Relaxed structures: amorphous SiO2/HfO2 with an oxide layer of 75% Rb and 25% Sn

Each slab has the added oxide between SiO2 below and HfO2 above. Learned potentials melted, quenched and relaxed it. DFT then relaxed only its middle, for up to 12 steps.

A slab (Hf24O103Rb6Si24Sn2), relaxed in r2SCAN:
159
Lattice="10.5 0 0 0 10.5 0 0 0 29" pbc="T T F"
O 5.884 4.93 5.006
O 6.747 2.186 5.092
O 7.482 9.965 5.159
O 4.007 6.961 5.291
O 6.456 7.503 5.304
O 4.28 2.982 5.455
O 2.08 8.963 5.499
O 2.395 1.121 5.574
O 1.597 6.34 5.628
Si 5.82 3.424 5.662
O 1.711 3.65 5.658
Si 5.43 6.338 5.734
Si 7.099 0.85 5.959
Si 2.645 7.499 5.98
O 8.898 7.745 6.017
Si 7.484 8.54 5.97
Si 2.865 2.581 6.095
O 9.919 5.189 6.078
Si 1.023 4.974 6.269
Si 1.762 10.338 6.329
O 0.201 0.15 6.659
O 5.765 0.5 6.859
Si 9.241 6.435 6.907
O 8.332 1.097 6.979
O 6.34 3.605 7.203
O 5.428 6.012 7.349
O 7.07 8.876 7.518
O 7.943 5.783 7.599
O 2.886 7.628 7.585
O 3.097 2.569 7.695
Si 9.657 0.679 7.789
O 2.472 10.2 7.773
O 1.308 4.886 7.872
Si 6.574 5.019 7.986
O 10.321 6.966 8.028
Si 6.027 9.979 8.109
Si 3.154 8.936 8.507
O 10.076 2.051 8.583
O 4.735 9.194 8.637
Si 0.559 5.782 9.032
O 9.459 10.29 9.145
O 6.667 0.305 9.311
Si 3.209 2.618 9.307
O 10.05 4.488 9.649
O 6.6 4.812 9.563
Si 0.127 2.974 9.758
O 4.327 3.674 9.837
O 1.743 3.014 9.915
O 3.631 1.191 9.971
O 2.449 8.838 9.966
O 1.239 6.361 10.29
Si 9.629 0.415 10.665
Si 5.748 3.919 10.675
Si 6.688 0.886 10.803
O 6.613 2.495 10.794
O 10.05 1.998 10.977
Rb 8.489 6.271 11.239
O 0.313 10.01 11.291
O 8.144 0.335 11.397
Si 1.791 9.307 11.357
Si 3.9 0.974 11.596
O 5.441 0.286 11.654
O 5.702 4.734 12.007
Rb 2.824 4.885 12.005
O 2.87 10.279 12.083
O 1.505 8.129 12.445
O 3.729 2.243 12.481
Rb 8.581 2.614 13.458
Rb 6.396 9.011 13.722
O 8.851 5.303 13.88
Si 1.839 7.506 13.854
O 0.958 6.164 14.11
O 3.464 7.544 14.088
O 9.545 7.917 14.299
Si 9.823 6.285 14.591
O 6.832 0.803 14.767
Rb 5.973 5.051 14.845
Rb 3.003 1.3 14.9
O 1.684 8.36 15.338
Si 3.415 8.038 15.723
Sn 10.247 8.496 16.084
O 4.014 9.45 16.143
O 5.008 2.778 16.273
O 9.829 6.44 16.283
Hf 6.721 1.653 16.387
O 8.275 2.942 16.386
O 3.901 6.686 16.398
O 9.688 10.267 16.526
O 5.612 0.721 17.875
Sn 4.189 3.107 18.044
O 0.178 8.246 18.039
O 5.368 4.86 18.087
O 7.995 1.144 18.182
O 3.052 1.332 18.172
Hf 9.059 3.051 18.195
O 2.86 4.653 18.172
O 8.019 4.915 18.199
O 2.834 8.221 18.212
O 5.415 8.172 18.161
O 8.231 8.249 18.28
Hf 4.209 9.844 18.334
Hf 4.183 6.497 18.438
O 0.004 4.465 18.524
Hf 9.372 6.427 18.512
O 0.012 1.614 18.642
Hf 9.392 10.115 18.563
O 5.463 2.852 19.625
Hf 6.615 1.112 19.714
Hf 1.664 1.165 19.686
Hf 1.576 4.822 19.708
Hf 6.665 4.753 19.676
Hf 1.494 8.245 19.684
Hf 6.742 8.205 19.7
O 0.336 6.546 19.899
O 0.379 9.958 19.909
O 5.585 6.483 19.999
O 5.511 9.919 19.999
O 8.037 2.997 20.07
O 2.85 6.461 20.122
O 2.875 9.981 20.09
O 2.422 2.995 20.207
O 8.107 6.471 20.18
O 8.065 10.019 20.184
O 1.644 1.238 21.827
O 6.896 1.235 21.829
O 1.64 4.725 21.837
O 6.891 4.725 21.831
O 1.643 8.224 21.827
O 6.894 8.226 21.825
O 4.169 1.228 22.018
O 9.419 1.232 22.026
O 4.165 4.724 22.031
O 9.416 4.729 22.034
O 4.165 8.222 22.016
O 9.416 8.23 22.022
Hf 3.049 2.975 22.317
Hf 8.301 2.979 22.319
Hf 3.048 6.473 22.316
Hf 8.301 6.478 22.314
Hf 3.053 9.976 22.304
Hf 8.303 9.98 22.312
Hf 0.388 1.229 23.412
Hf 5.635 1.225 23.409
Hf 0.385 4.728 23.421
Hf 5.636 4.723 23.414
Hf 0.385 8.228 23.409
Hf 5.634 8.223 23.404
O 1.677 2.975 23.791
O 4.485 2.971 23.843
O 6.925 2.977 23.788
O 9.737 2.978 23.848
O 1.675 6.48 23.788
O 4.486 6.478 23.84
O 6.924 6.477 23.781
O 9.735 6.483 23.842
O 1.677 9.98 23.771
O 4.486 9.973 23.829
O 6.924 9.976 23.776
O 9.738 9.979 23.84

A slab (Hf24O103Rb6Si24Sn2), relaxed in r2SCAN:
159
Lattice="10.5 0 0 0 10.5 0 0 0 29" pbc="T T F"
O 0.84 8.941 5.014
O 9.098 7.178 5.256
O 5.346 7.885 5.333
O 3.725 9.862 5.277
O 8.989 4.465 5.519
O 6.382 10.398 5.468
O 1.665 0.791 5.581
O 8.192 1.866 5.673
O 2.261 3.598 5.745
O 4.191 5.452 5.709
O 6.791 5.821 5.734
Si 2.143 9.735 5.718
Si 9.937 8.491 5.793
Si 5.168 9.394 5.901
O 8.937 9.77 5.883
Si 8.383 5.905 6.003
Si 5.375 6.476 6.131
Si 7.77 0.373 6.182
Si 1.586 2.216 6.343
Si 9.028 3.075 6.37
O 0.037 2.566 6.549
Si 2.922 4.879 6.537
O 1.899 6.135 6.776
O 2.336 8.826 7.079
O 10.449 7.977 7.247
O 5.347 9.317 7.529
O 8.534 5.994 7.628
Si 1.474 7.513 7.556
O 2.355 1.893 7.729
O 5.153 6.781 7.729
O 7.542 0.557 7.777
O 8.458 3.424 7.868
O 3.437 4.273 7.968
Si 5.214 8.133 8.644
Si 8.52 4.809 8.739
Si 2.932 2.97 8.783
O 6.905 4.88 9.055
O 1.523 7.39 9.16
Si 7.535 0.726 9.402
O 3.869 8.292 9.506
O 3.99 2.29 9.796
O 2.006 3.923 9.824
O 6.162 7.324 9.779
O 7.037 2.206 9.939
O 4.292 5.421 9.923
O 6.513 10.006 9.926
Si 5.885 5.705 9.981
O 8.952 0.374 10.138
O 9.391 4.808 10.1
Si 2.565 7.792 10.331
Si 2.972 4.911 10.735
Si 6.741 3.234 11.207
O 6.196 4.82 11.339
O 2.49 6.395 11.265
O 2.325 9.056 11.301
Si 3.965 2.361 11.446
Si 6.458 9.551 11.509
Si 9.113 0.015 11.759
Si 9.263 4.661 11.781
O 5.522 2.418 11.949
O 3.38 3.838 11.918
O 3.253 1.03 11.965
O 8.125 3.474 12.003
O 6.968 8.083 12.009
O 9.447 8.883 11.955
O 4.93 9.611 11.953
O 7.493 0.091 12.248
O 8.848 6.196 12.24
Si 3.334 9.921 12.298
O 10.131 0.935 12.517
Si 8.451 7.744 12.621
O 10.456 4.103 12.692
Rb 4.877 7.164 13.738
O 3.139 9.418 13.761
Sn 0.046 2.4 13.99
O 1.896 1.973 14.217
O 8.391 7.938 14.206
Rb 5.733 1.247 14.316
Rb 0.614 8.636 14.566
O 8.739 1.849 14.706
Rb 2.682 4.436 15.171
Rb 8.182 4.82 15.459
O 0.177 3.458 15.876
Rb 3.024 0.273 15.96
O 6.237 7.051 16.015
Sn 7.86 8.318 16.175
O 6.73 10.216 16.354
Hf 8.227 1.192 16.459
O 9.368 9.843 16.518
O 9.398 7.082 16.736
O 6.779 2.516 16.772
O 4.322 4.882 17.693
Hf 0.424 3.183 17.824
O 1.567 5.057 17.773
O 4.256 8.491 17.762
O 1.655 1.409 17.879
O 9.571 1.639 17.869
O 6.828 5.075 17.871
O 1.238 8.458 17.891
O 4.618 1.401 17.966
Hf 5.481 6.661 17.991
O 6.912 8.338 18.003
Hf 5.588 3.298 18.225
Hf 0.138 6.524 18.207
Hf 0.202 10.318 18.206
Hf 5.475 10.047 18.269
O 9.593 4.571 18.457
Hf 2.85 4.943 19.409
Hf 2.755 8.418 19.394
O 9.351 9.822 19.419
Hf 2.933 1.459 19.497
Hf 7.943 5.054 19.512
O 3.919 6.697 19.47
O 3.978 3.228 19.633
O 9.184 6.816 19.561
Hf 8.018 8.483 19.643
O 3.9 10.134 19.637
O 1.423 3.226 19.79
O 6.742 3.385 19.844
O 1.415 6.684 19.889
O 6.599 6.668 19.892
O 6.574 10.027 19.891
O 1.436 10.231 19.883
O 2.557 1.448 21.585
O 7.806 1.459 21.577
O 7.809 4.945 21.577
O 2.559 4.954 21.584
O 2.555 8.45 21.585
O 7.803 8.447 21.576
O 0.032 1.452 21.771
O 5.279 1.452 21.772
O 0.035 4.953 21.776
O 5.282 4.951 21.77
O 0.029 8.452 21.771
O 5.278 8.452 21.772
Hf 1.151 3.201 22.067
Hf 6.402 3.201 22.062
Hf 1.151 6.703 22.069
Hf 6.398 6.702 22.059
Hf 1.149 10.201 22.067
Hf 6.395 10.202 22.06
Hf 3.817 1.45 23.167
Hf 9.064 1.451 23.161
Hf 3.819 4.95 23.165
Hf 9.064 4.949 23.163
Hf 3.814 8.45 23.168
Hf 9.062 8.45 23.16
O 2.528 3.203 23.537
O 7.775 3.203 23.538
O 2.525 6.703 23.541
O 7.773 6.699 23.529
O 2.523 10.2 23.539
O 7.772 10.203 23.525
O 4.97 3.2 23.59
O 10.216 3.199 23.591
O 4.968 6.7 23.588
O 10.214 6.702 23.593
O 4.965 10.201 23.592
O 10.212 10.201 23.589

A slab (Hf24O103Rb6Si24Sn2), relaxed in r2SCAN:
159
Lattice="10.5 0 0 0 10.5 0 0 0 29" pbc="T T F"
O 9.739 0.756 5.05
O 1.187 9.284 5.18
O 9.006 8.667 5.378
O 8.738 3.546 5.477
O 8.251 6.157 5.462
Si 10.173 9.781 5.636
O 2.245 6.961 5.837
O 3.973 8.956 5.779
O 6.047 0.08 5.895
Si 9.345 2.083 5.961
O 5.645 2.652 5.987
O 3.972 4.904 5.986
O 6.487 8.022 6.048
Si 2.411 8.58 6.052
Si 8.047 7.609 6.175
Si 8.325 4.835 6.399
O 3.032 2.526 6.505
Si 5.438 9.182 6.455
O 0.265 2.458 6.627
Si 4.377 3.445 6.618
Si 6.451 1.424 6.699
O 8.058 1.578 6.821
Si 2.793 5.747 6.765
O 1.712 4.614 7.237
O 6.914 4.845 7.245
Si 1.647 2.975 7.259
O 10.213 9.863 7.257
O 9.506 5.06 7.511
O 2.159 9.079 7.588
O 8.411 7.379 7.784
O 3.34 6.514 8.078
O 5.422 9.258 8.098
O 5.941 1.275 8.232
O 4.755 3.789 8.179
O 0.404 7.352 8.181
Si 0.667 8.96 8.201
Si 9.608 6.411 8.41
Si 6.05 4.673 8.627
O 1.731 2.239 8.688
Si 5.242 0.053 9.095
O 5.568 6.111 9.253
O 3.653 0.079 9.48
O 7.24 3.987 9.511
Si 3.988 6.558 9.569
O 1.089 9.377 9.707
O 9.893 3.192 9.771
O 9.284 5.824 9.891
Si 0.965 2.69 10.126
O 3.525 8.036 10.147
Si 8.712 4.259 10.184
Rb 8.972 0.14 10.256
Si 2.714 9.482 10.254
O 6.118 10.49 10.422
O 3.648 5.488 10.705
O 1.689 3.909 10.853
O 0.885 1.402 11.059
O 8.336 4.195 11.728
O 2.431 9.904 11.775
Si 2.734 4.695 11.865
Si 6.255 0.411 12.041
O 7.49 1.569 11.996
Rb 0.226 7.414 11.998
Si 1.15 0.389 12.387
O 4.952 1.312 12.428
O 3.709 3.631 12.626
O 10.381 9.978 12.563
Si 7.698 3.026 12.723
O 2.078 5.749 12.813
O 6.506 9.57 12.803
Rb 5.567 6.598 13.091
O 6.214 3.545 13.158
Si 4.801 2.66 13.359
O 1.764 1.214 13.619
O 8.876 3.083 13.793
Rb 3.734 9.498 14.358
O 4.554 2.229 14.879
Rb 8.355 9.555 14.869
Rb 0.36 5.306 15.039
O 7.313 1.614 15.141
Si 8.69 2.445 15.317
O 9.883 1.373 15.476
Sn 1.344 1.54 15.607
O 1.782 3.349 16.106
O 5.71 9.773 16.052
O 1.901 10.269 16.191
Sn 5.716 1.264 16.327
O 8.721 3.73 16.253
O 4.24 0.625 17.63
O 6.384 2.614 17.686
O 0.14 5.406 17.806
O 3.646 5.514 17.831
O 7.25 0.209 17.926
O 0.033 8.166 17.906
O 3.555 8.416 17.95
O 10.424 0.146 18.011
O 7.065 5.213 18.026
O 7.187 8.141 17.996
O 0.112 2.898 18.126
O 3.607 3.026 18.112
Hf 1.682 9.434 18.06
Hf 1.869 4.112 18.22
Hf 8.975 4.263 18.21
Hf 5.423 9.422 18.155
Hf 5.245 4.286 18.386
Hf 8.821 9.481 18.504
O 1.993 0.421 19.382
Hf 0.155 6.781 19.445
Hf 3.574 6.886 19.417
Hf 0.117 1.511 19.517
Hf 7.049 1.542 19.508
Hf 3.71 1.554 19.466
Hf 7.089 6.74 19.485
O 1.872 5.648 19.647
O 8.909 5.709 19.677
O 5.397 0.326 19.77
O 8.659 2.957 19.786
O 5.289 5.688 19.817
O 8.806 0.412 19.921
O 1.8 8.191 19.875
O 5.354 8.153 19.861
O 1.849 2.899 19.951
O 5.395 2.955 19.988
O 8.87 8.17 19.994
O 0.072 1.783 21.604
O 3.597 1.783 21.607
O 7.085 1.781 21.61
O 0.087 7.033 21.602
O 3.606 7.035 21.6
O 7.096 7.032 21.605
O 0.089 4.308 21.802
O 3.595 4.31 21.803
O 7.09 4.311 21.808
O 0.087 9.561 21.795
O 3.592 9.562 21.793
O 7.09 9.562 21.802
Hf 1.839 3.202 22.087
Hf 5.342 3.197 22.096
Hf 8.836 3.196 22.093
Hf 5.343 8.448 22.083
Hf 8.838 8.447 22.086
Hf 1.841 8.452 22.08
Hf 0.084 0.534 23.187
Hf 3.589 0.533 23.188
Hf 7.087 0.534 23.195
Hf 0.093 5.786 23.188
Hf 3.597 5.788 23.187
Hf 7.095 5.788 23.194
O 1.831 1.833 23.554
O 5.336 1.83 23.572
O 8.83 1.831 23.571
O 1.843 4.646 23.611
O 5.342 4.642 23.619
O 8.846 4.64 23.617
O 1.848 7.086 23.551
O 5.347 7.084 23.563
O 8.843 7.083 23.565
O 1.837 9.893 23.605
O 5.334 9.887 23.611
O 8.839 9.888 23.613

A slab (Hf24O103Rb6Si24Sn2), relaxed in r2SCAN:
159
Lattice="10.5 0 0 0 10.5 0 0 0 29" pbc="T T F"
O 8.508 2.124 5.127
O 8 7.351 5.137
O 0.157 7.94 5.094
O 2.84 7.321 5.177
O 0.565 1.267 5.281
O 5.411 6.386 5.341
O 2.162 9.77 5.291
O 5.884 2.443 5.366
O 3.276 1.653 5.497
O 7.429 4.682 5.495
O 9.048 9.944 5.492
Si 1.643 8.293 5.674
Si 9.2 8.319 5.743
Si 9.534 1 5.759
Si 7.337 3.072 5.8
Si 6.974 6.236 5.813
Si 1.981 0.748 5.906
Si 3.934 6.487 6.036
Si 4.66 1.943 6.316
O 3.195 5.057 6.261
O 4.979 0.571 7.132
O 9.196 7.953 7.346
O 1.437 8.235 7.271
O 9.583 1.3 7.363
O 7.467 2.858 7.408
O 4.41 3.12 7.405
O 7.012 6.582 7.414
Si 3.121 4.091 7.549
O 4.149 7.168 7.478
O 1.915 0.639 7.552
O 1.792 3.168 7.681
O 7.395 0.229 7.978
Si 8.22 1.629 8.166
Si 5.835 0.018 8.384
Si 8.152 7.243 8.374
Si 1.863 1.843 8.643
O 5.382 9.026 8.732
Si 1.461 8.278 8.846
O 3.159 4.928 8.918
Si 4.355 7.818 8.921
O 8.856 5.944 9.115
O 1.075 6.782 9.348
O 2.97 8.532 9.417
O 5.718 1.075 9.623
O 3.194 1.941 9.569
O 8.556 2.053 9.65
O 7.64 8.192 9.586
O 0.435 9.291 9.588
O 0.683 1.722 9.729
O 4.739 6.616 10.011
Si 3.76 5.331 10.342
Si 8.926 5.612 10.706
Si 1.12 6.462 10.923
Si 3.569 2.416 11.076
Si 8.435 2.633 11.13
O 4.229 3.933 11.055
O 8.192 4.224 11.114
Si 6.054 0.844 11.22
O 10.483 5.36 11.222
Si 0.104 9.26 11.191
O 6.633 9.862 11.228
Si 0.745 1.645 11.344
Si 7.638 8.431 11.296
O 2.59 5.909 11.355
O 8.356 6.831 11.556
O 9.061 9.315 11.569
O 0.835 7.87 11.739
O 0.842 0.08 11.837
O 4.567 1.359 11.803
O 7.131 1.958 11.789
O 9.844 2.263 11.897
O 2.114 2.381 11.867
O 6.65 7.979 12.726
Rb 3.081 8.826 13.153
O 6.167 0.43 13.896
Rb 10.218 6.364 14.351
Sn 6.433 9.027 14.396
Rb 3.212 5.401 14.526
Rb 6.787 5.605 14.498
Rb 9.833 0.773 14.639
Rb 2.822 1.229 14.769
O 4.804 3.362 14.927
Sn 6.234 2.071 14.99
O 1.171 3.481 15.078
O 4.794 8.285 15.084
O 8.152 8.526 15.114
O 1.136 9.016 15.108
O 8.001 2.821 15.353
O 5.603 1.595 16.774
O 9.837 4.77 16.927
O 6.411 7.115 16.908
O 2.858 7.334 16.852
O 9.967 7.408 16.936
O 6.444 9.716 16.904
Hf 1.17 3.592 16.952
O 3.006 4.68 17.028
Hf 1.177 8.713 16.979
O 3.079 9.89 16.974
O 9.743 9.935 17.012
Hf 4.647 8.395 17.134
O 6.43 4.296 17.161
Hf 8.189 8.481 17.209
Hf 8.371 3.413 17.327
O 2.634 2.167 17.398
O 10.213 2.246 17.51
Hf 4.538 3.313 17.457
O 7.94 1.774 18.402
Hf 6.293 0.568 18.469
Hf 6.416 5.896 18.522
Hf 2.846 6.072 18.541
Hf 9.982 6.094 18.547
Hf 3.053 0.589 18.553
Hf 9.716 0.613 18.553
O 4.648 7.072 18.718
O 8.169 7.08 18.739
O 1.183 7.25 18.767
O 1.151 10.206 18.822
O 4.689 1.862 18.929
O 1.136 4.653 18.936
O 4.634 4.586 19.033
O 8.218 4.566 19.014
O 4.688 9.762 18.961
O 8.088 9.812 18.991
O 2.898 0.505 20.669
O 6.396 0.513 20.666
O 9.893 0.508 20.666
O 2.897 5.757 20.67
O 6.394 5.764 20.668
O 9.896 5.758 20.665
O 2.895 3.228 20.862
O 6.395 3.236 20.86
O 9.896 3.231 20.862
O 2.895 8.478 20.863
O 6.395 8.486 20.866
O 9.896 8.481 20.857
Hf 8.146 4.349 21.149
Hf 1.146 9.594 21.148
Hf 8.146 9.599 21.149
Hf 1.146 4.345 21.151
Hf 4.644 4.348 21.151
Hf 4.644 9.597 21.153
Hf 6.395 1.762 22.25
Hf 9.895 7.011 22.249
Hf 2.895 1.759 22.253
Hf 9.894 1.76 22.251
Hf 2.895 7.008 22.255
Hf 6.395 7.012 22.254
O 1.144 0.464 22.62
O 4.646 0.466 22.627
O 8.145 0.467 22.624
O 1.145 5.715 22.623
O 4.646 5.716 22.626
O 8.146 5.717 22.623
O 1.145 2.906 22.681
O 4.644 2.908 22.677
O 8.144 2.909 22.675
O 1.142 8.157 22.678
O 4.643 8.158 22.681
O 8.148 8.159 22.676

A slab (Hf24O103Rb6Si24Sn2), relaxed in r2SCAN:
159
Lattice="10.5 0 0 0 10.5 0 0 0 30" pbc="T T F"
O 2.934 7.616 5.336
O 2.021 5.082 5.49
O 2.283 10.496 5.705
O 10.009 3.853 5.855
O 4.697 5.555 5.894
Si 3.159 6.142 6.02
O 1.854 2.555 6.11
O 7.084 4.106 6.111
Si 2.674 8.983 6.218
Si 1.091 3.98 6.288
O 6.705 0.15 6.469
Si 2.622 1.268 6.688
O 4.266 1.364 6.676
Si 8.585 3.684 6.702
O 9.384 10.019 6.665
Si 6.032 5.204 6.785
O 4.204 9.258 6.796
O 8.49 2.088 7.045
O 6.965 6.523 7.038
O 1.292 8.655 7.05
Si 5.177 0.056 7.075
Si 8.154 0.487 7.196
O 9.471 7.399 7.268
Si 10.236 8.835 7.461
O 2.877 6.383 7.607
O 1.141 4.42 7.855
O 8.774 4.814 7.882
Si 8.352 6.4 7.9
O 2.164 1.002 8.248
O 5.543 4.683 8.258
O 5.476 10.496 8.638
Si 2.068 5.465 8.671
O 8.065 0.122 8.774
O 10.206 9.215 9.042
O 8.016 6.868 9.359
O 3.215 4.769 9.565
Si 4.796 5.164 9.617
O 0.969 6.256 9.551
O 4.998 6.772 9.729
Si 2.396 1.115 9.89
Si 9.009 9.885 9.897
Rb 9.134 3.2 9.983
Si 5.19 0.179 10.229
O 3.967 1.247 10.266
O 1.622 2.426 10.488
O 1.918 10.248 10.625
O 9.641 0.6 10.784
O 4.775 9.214 10.807
O 5.387 4.376 10.882
O 8.344 8.832 10.862
Si 8.09 7.089 10.972
Si 0.578 6.277 11.138
Si 5.16 7.655 11.087
O 6.344 0.752 11.226
O 7.809 5.371 11.315
O 9.636 6.852 11.535
O 0.679 4.697 11.596
O 6.63 7.469 11.711
O 1.561 7.361 11.775
Si 1.292 3.199 11.913
Si 6.615 4.507 11.934
O 7.268 3.016 12.094
O 4.115 7.042 12.116
Sn 1.756 9.205 12.257
Si 9.827 0.856 12.38
O 10.479 2.353 12.502
Si 6.874 1.521 12.593
O 2.474 3.228 12.947
O 8.337 0.859 13.03
O 0.273 10.226 13.076
O 6.166 5.007 13.366
Si 3.538 7.08 13.642
O 2.921 8.646 13.741
O 5.925 1.486 13.864
O 2.515 5.902 13.922
Rb 9.185 4.769 14.216
Rb 6.622 9.133 14.382
O 4.853 6.917 14.588
Sn 2.652 4.07 14.799
Si 5.668 5.507 14.851
O 4.625 4.34 15.323
O 2.991 2.223 15.542
Hf 4.9 1.726 15.715
O 0.944 4.412 15.691
O 6.993 5.693 15.718
Rb 1.926 9.821 16.147
O 4.796 10.381 16.171
O 6.301 8.089 16.759
Rb 10.338 1.993 16.998
O 2.459 6.573 17.242
O 5.604 2.339 17.385
Hf 7.736 6.868 17.36
Hf 0.842 5.437 17.521
O 9.265 5.436 17.584
O 8.887 8.393 17.646
Hf 5.36 9.301 17.926
O 7.019 0.103 18.023
Rb 4.139 4.467 18.345
O 3.349 9.436 18.276
O 8.401 2.818 18.592
O 1.202 3.821 18.554
O 4.783 7.287 18.773
O 10.289 0.118 18.997
Hf 2.797 7.731 19.031
Hf 6.691 1.888 19.066
O 0.855 6.723 19.084
O 7.241 6.346 19.202
Hf 8.569 9.698 19.194
Hf 8.302 4.569 19.465
O 6.314 3.82 19.721
O 6.246 9.182 19.985
O 1.436 8.817 20.313
O 7.826 0.677 20.53
Hf 1.172 3.63 20.577
Hf 5.724 7.268 20.598
Hf 0.819 0.3 20.744
O 5.303 1.597 20.713
O 9.186 8.469 20.693
O 2.307 1.717 20.757
O 2.649 4.936 20.772
O 10.129 5.172 20.801
Hf 0.302 7.291 20.862
O 3.712 7.858 20.945
O 10.252 1.94 21.16
O 7.996 4.186 21.343
Hf 6.187 0.067 21.75
Hf 6.1 3.628 21.821
O 5.215 5.636 21.8
O 7.573 6.933 22.114
O 5.592 8.398 22.399
O 2.065 10.206 22.397
O 1.7 3.562 22.523
O 1.919 6.822 22.537
O 10.076 10.181 22.521
Hf 3.277 1.57 22.659
O 6.938 2.042 22.679
Hf 8.882 1.427 22.811
O 4.325 3.388 22.812
Hf 3.219 5.183 22.837
Hf 8.915 5.25 22.777
O 9.962 7.04 22.775
Hf 3.508 8.607 22.846
O 9.571 3.346 23.016
O 4.503 0.03 23.084
Hf 8.578 8.549 23.182
O 7.575 10.343 23.18
O 7.006 4.762 23.557
Hf 6.133 6.626 23.636
O 4.138 6.773 23.897
Hf 0.883 10.279 24.11
Hf 0.708 3.394 24.217
Hf 0.822 6.932 24.236
O 2.096 1.611 24.322
O 10.091 1.429 24.504
O 2.088 5.037 24.545
O 2.177 8.658 24.476
O 10.112 5.22 24.557
O 7.408 7.753 24.587
O 10.149 8.69 24.661

A slab (Hf24O103Rb6Si24Sn2), relaxed in r2SCAN:
159
Lattice="10.5 0 0 0 10.5 0 0 0 30" pbc="T T F"
O 0.076 7.246 5.441
O 2.615 6.814 5.617
O 3.907 4.44 6.022
O 7.717 6.801 5.97
O 5.443 2.107 6.108
O 1.752 9.341 6.083
O 6.523 4.466 6.159
Si 1.427 7.761 6.193
O 3.986 0.092 6.267
O 5.176 6.732 6.259
Si 3.738 6.014 6.45
Si 9.23 7.217 6.37
O 6.92 10.473 6.453
Si 5.208 3.607 6.585
O 9.103 8.836 6.556
Si 6.545 5.991 6.726
Si 5.449 0.635 6.787
Si 2.524 10.424 7.015
O 1.488 1.186 7.241
Si 8.323 10.082 7.224
O 9.348 0.839 7.426
O 9.539 5.99 7.414
O 10.342 3.313 7.455
O 1.266 7.563 7.809
Si 0.108 1.765 7.935
O 3.376 6.123 8.035
O 5.057 3.62 8.201
Si 10.142 4.735 8.235
O 5.37 0.556 8.407
O 6.45 5.825 8.377
O 2.964 9.984 8.534
O 7.96 9.428 8.65
O 1.083 5.178 8.846
Si 2.001 6.512 8.806
Rb 5.184 7.828 9.062
Si 5.653 4.68 9.264
Si 4.172 0.146 9.412
O 9.146 4.496 9.486
O 0.21 1.745 9.554
O 3.563 1.452 10.114
O 6.629 3.731 10.185
O 4.676 5.423 10.239
O 2.317 7.261 10.195
Si 8.23 9.292 10.249
O 9.791 8.815 10.503
O 4.821 9.77 10.572
O 7.303 8.107 10.903
O 7.855 0.138 11.033
Si 0.283 2.166 11.127
Si 9.491 4.733 11.053
O 0.291 3.782 11.348
O 9.904 6.264 11.258
Si 3.185 1.718 11.664
O 1.583 1.464 11.808
Si 6.785 3.743 11.79
Si 2.519 7.325 11.816
Si 10.019 7.78 11.757
O 3.429 3.258 11.912
O 9.564 1.683 12.025
O 8.265 4.413 12.049
Si 4.635 9.663 12.188
O 6.926 2.215 12.326
O 3.506 8.504 12.339
Si 8.085 1.055 12.387
O 3.067 5.931 12.357
O 1.04 7.832 12.381
O 3.987 0.616 12.594
O 5.597 4.446 12.645
Si 7.208 8.052 12.593
Si 3.967 4.592 12.656
O 6.054 9.293 12.841
O 8.914 8.247 12.868
O 6.793 6.818 13.405
O 8.217 0.467 13.835
Rb 0.447 10.17 13.938
O 3.514 4.376 14.205
O 2.531 1.529 15.146
Rb 9.706 2.706 15.095
Rb 5.888 5.861 15.632
Rb 6.317 1.429 15.694
Hf 2.851 3.401 15.776
Rb 9.715 6.4 15.857
O 1.197 4.143 16.509
O 8.054 4.194 16.538
Sn 2.732 0.339 16.711
O 4.51 3.647 16.718
O 1.212 9.574 16.662
O 4.447 9.883 16.692
O 2.542 2.014 17.906
O 9.819 2.721 18.321
O 6.409 2.735 18.423
Hf 8.097 3.982 18.415
O 6.279 5.306 18.442
O 9.907 5.286 18.422
O 6.485 8.046 18.358
O 9.657 8.001 18.388
O 9.663 0.043 18.503
O 6.524 0.072 18.475
Hf 0.953 3.93 18.544
O 2.865 4.93 18.58
Hf 0.782 9.293 18.628
Hf 4.877 9.341 18.609
Hf 4.773 3.952 18.662
O 2.811 10.033 18.708
Hf 8.076 9.218 18.96
O 1.31 7.618 19.644
O 4.377 7.619 19.649
Hf 9.818 6.557 19.945
Hf 2.776 1.23 19.955
Hf 6.389 1.439 19.996
Hf 9.812 1.465 19.978
O 4.439 2.437 20.002
Hf 2.831 6.33 20.023
Sn 6.354 6.599 19.969
O 1.173 2.501 20.087
O 8.115 2.518 20.226
O 8.105 5.278 20.337
O 1.014 5.202 20.433
O 8.06 7.781 20.374
O 4.689 10.437 20.387
O 0.983 10.451 20.401
O 8.072 0.006 20.517
O 4.649 5.21 20.476
O 2.825 1.13 22.104
O 6.332 1.126 22.102
O 9.835 1.131 22.105
O 2.821 6.378 22.087
O 6.331 6.372 22.083
O 9.838 6.378 22.085
O 2.833 3.849 22.297
O 6.333 3.844 22.288
O 9.833 3.849 22.297
O 2.831 9.103 22.287
O 6.333 9.099 22.281
O 9.836 9.102 22.287
Hf 1.083 4.966 22.576
Hf 4.584 4.96 22.571
Hf 8.083 4.96 22.571
Hf 1.083 10.222 22.585
Hf 4.583 10.216 22.58
Hf 8.085 10.216 22.58
Hf 2.833 2.379 23.691
Hf 6.333 2.377 23.688
Hf 9.833 2.379 23.692
Hf 2.831 7.627 23.673
Hf 6.333 7.625 23.667
Hf 9.835 7.626 23.672
O 4.581 6.332 24.038
O 8.084 6.329 24.039
O 1.082 1.083 24.067
O 4.583 1.081 24.057
O 8.083 1.079 24.06
O 1.083 3.528 24.11
O 4.586 3.526 24.11
O 8.079 3.524 24.109
O 1.081 6.333 24.051
O 1.083 8.776 24.104
O 4.585 8.772 24.099
O 8.082 8.769 24.097
